Relaxed structures: Fm-3m TiN(100) on P4/nmm NdSF(001)

9 cells of TiN(100) on 5 of NdSF(001), with [01-1] along [120]; the film is strained by −2.1% and −2.1% in the plane and +0.9% along its normal. The learned potential PET-MAD placed the film on the substrate, for up to three pairs of terminations. DFT then relaxed up to 6 Å on each side of the interface, with the rest of the substrate held and the rest of the film rigid, and the same atoms of each slab alone.

The strained slab of Fm-3m TiN(100) alone (54 N and 54 Ti atoms), relaxed in r2SCAN+rVV10:
108
Lattice="3.932 7.8641 0 -7.8641 3.932 0 0 0 24" pbc="T T F"
N -1.31 1.978 6.628
N -3.931 3.289 6.628
N -6.552 4.599 6.628
N 0.001 4.599 6.628
N -2.62 5.91 6.628
N -5.242 7.221 6.628
N 1.312 7.221 6.628
N -1.31 8.531 6.628
N -3.931 9.842 6.628
Ti 0.656 2.634 6.82
Ti -1.965 3.944 6.82
Ti -4.586 5.255 6.82
Ti 1.967 5.255 6.82
Ti -0.654 6.566 6.82
Ti -3.276 7.876 6.82
Ti 3.278 7.876 6.82
Ti 0.656 9.187 6.82
Ti -1.965 10.498 6.82
N 0.656 2.634 8.802
N -1.965 3.944 8.802
N -4.586 5.255 8.802
N 1.967 5.255 8.802
N -0.654 6.566 8.802
N -3.275 7.877 8.802
N 3.278 7.877 8.802
N 0.656 9.187 8.802
N -1.965 10.497 8.802
Ti -1.31 1.978 8.87
Ti -3.931 3.289 8.87
Ti -6.552 4.599 8.87
Ti 0.001 4.6 8.87
Ti -2.62 5.91 8.87
Ti -5.241 7.221 8.87
Ti 1.312 7.221 8.87
Ti -1.309 8.531 8.87
Ti -3.931 9.842 8.87
Ti 0.657 2.633 10.914
Ti -1.965 3.944 10.913
Ti -4.586 5.255 10.913
Ti 1.967 5.255 10.913
Ti -0.654 6.566 10.913
Ti -3.275 7.876 10.914
Ti 3.278 7.876 10.913
Ti 0.657 9.187 10.913
Ti -1.965 10.498 10.913
N -1.309 1.978 10.976
N -3.931 3.289 10.976
N -6.552 4.6 10.976
N 0.001 4.599 10.976
N -2.62 5.91 10.976
N -5.242 7.221 10.976
N 1.312 7.221 10.976
N -1.31 8.532 10.976
N -3.931 9.842 10.976
Ti -1.309 1.979 13.085
N 0.657 2.632 13.052
Ti -3.931 3.29 13.085
N -1.964 3.943 13.052
Ti -6.552 4.6 13.085
Ti 0.001 4.6 13.085
N -4.585 5.254 13.052
N 1.968 5.254 13.052
Ti -2.62 5.911 13.085
N -0.653 6.564 13.052
Ti -5.242 7.222 13.085
Ti 1.312 7.222 13.085
N -3.275 7.875 13.052
N 3.279 7.875 13.052
Ti -1.309 8.532 13.085
N 0.657 9.186 13.052
Ti -3.931 9.843 13.085
N -1.964 10.496 13.052
N -1.31 1.976 15.197
Ti 0.654 2.632 15.174
N -3.932 3.287 15.197
Ti -1.967 3.943 15.174
N -6.553 4.597 15.197
N 0 4.597 15.197
Ti -4.589 5.253 15.174
Ti 1.965 5.253 15.174
N -2.621 5.908 15.197
Ti -0.657 6.564 15.174
N -5.242 7.219 15.197
N 1.311 7.219 15.197
Ti -3.278 7.875 15.174
Ti 3.275 7.875 15.174
N -1.31 8.529 15.197
Ti 0.654 9.185 15.174
N -3.932 9.84 15.197
Ti -1.967 10.496 15.174
Ti -1.311 1.977 17.198
Ti -3.932 3.287 17.198
Ti -6.553 4.598 17.198
Ti 0 4.598 17.198
Ti -2.621 5.909 17.198
Ti -5.243 7.219 17.198
Ti 1.311 7.219 17.198
Ti -1.311 8.53 17.198
Ti -3.932 9.841 17.198
N 0.656 2.633 17.405
N -1.966 3.944 17.405
N -4.587 5.255 17.405
N 1.966 5.255 17.405
N -0.655 6.565 17.405
N -3.276 7.876 17.405
N 3.277 7.876 17.405
N 0.656 9.187 17.405
N -1.966 10.497 17.405
